Crystal record: La3ScGe3 (P-6m2)

The formula and the starting structure were drawn at random, so another structure may well be more stable.

How was it computed?
We optimised the atoms and lattice with plane-wave LDA in VASP, keeping the symmetry. We then ran LAK (VASP) on the result. For comparison we relaxed it with the machine-learned potential SevenNet-l3i5.

Computing times, on virtual CPUs of a shared server
Method | k-points | One run
LDA (VASP) | 10×10×4 | 3.5 min on 2 CPUs
LAK (VASP) | 10×10×4 | 12 min on 1 CPU
SevenNet-l3i5 | n/a | under 1 s on 1 CPU
One run is the wall time to compute the 7-atom cell from scratch, at fixed geometry with those k-points, plus any analysis of its bands, orbitals and charges, which differs between methods.

The density of states is a broadened average over interpolated bands, and can be 20% or more from the value at the Fermi level itself. The orbitals' densities at the program's own Fermi level add up to more than the LDA density of states. Two such values in three are over 10% too low, and some by half.

Where are the atoms?
The crystal is hexagonal (P-6m2). Its primitive cell in JSON:
{"lattice_angstrom": [[4.5903, 0.0, 0.0], [-2.2951, 3.9753, 0.0], [0.0, 0.0, 10.3041]], "species": ["Sc", "Ge", "Ge", "Ge", "La", "La", "La"], "fractional": [[0.0, 0.0, 0.0], [0.3333, 0.6667, 0.0], [0.0, 0.0, 0.3363], [0.0, 0.0, 0.6637], [0.6667, 0.3333, 0.2013], [0.3333, 0.6667, 0.5], [0.6667, 0.3333, 0.7987]]}

What does the calculation predict?
Property | Method and value
Formation energy (eV/atom) | LDA gives −0.705, SevenNet-l3i5 gives −0.772
Volume per atom (Å³) | LDA gives 26.86, SevenNet-l3i5 gives 28.17
Bulk modulus (GPa) | SevenNet-l3i5 gives 51
Density of states at E_F (states/eV per atom) | LDA gives 0.40, LAK gives 0.20

It has no band gap in LDA, and the states at the Fermi level are mainly La d, Ge p and Sc d. LDA in the program GPAW has no result, as it didn't converge within the allowed steps. PBE in the program GPAW has no result, as it didn't converge within the allowed steps.

What is known of its stability?
At 0 K, SevenNet-l3i5 finds no imaginary vibration in a supercell of 28 atoms.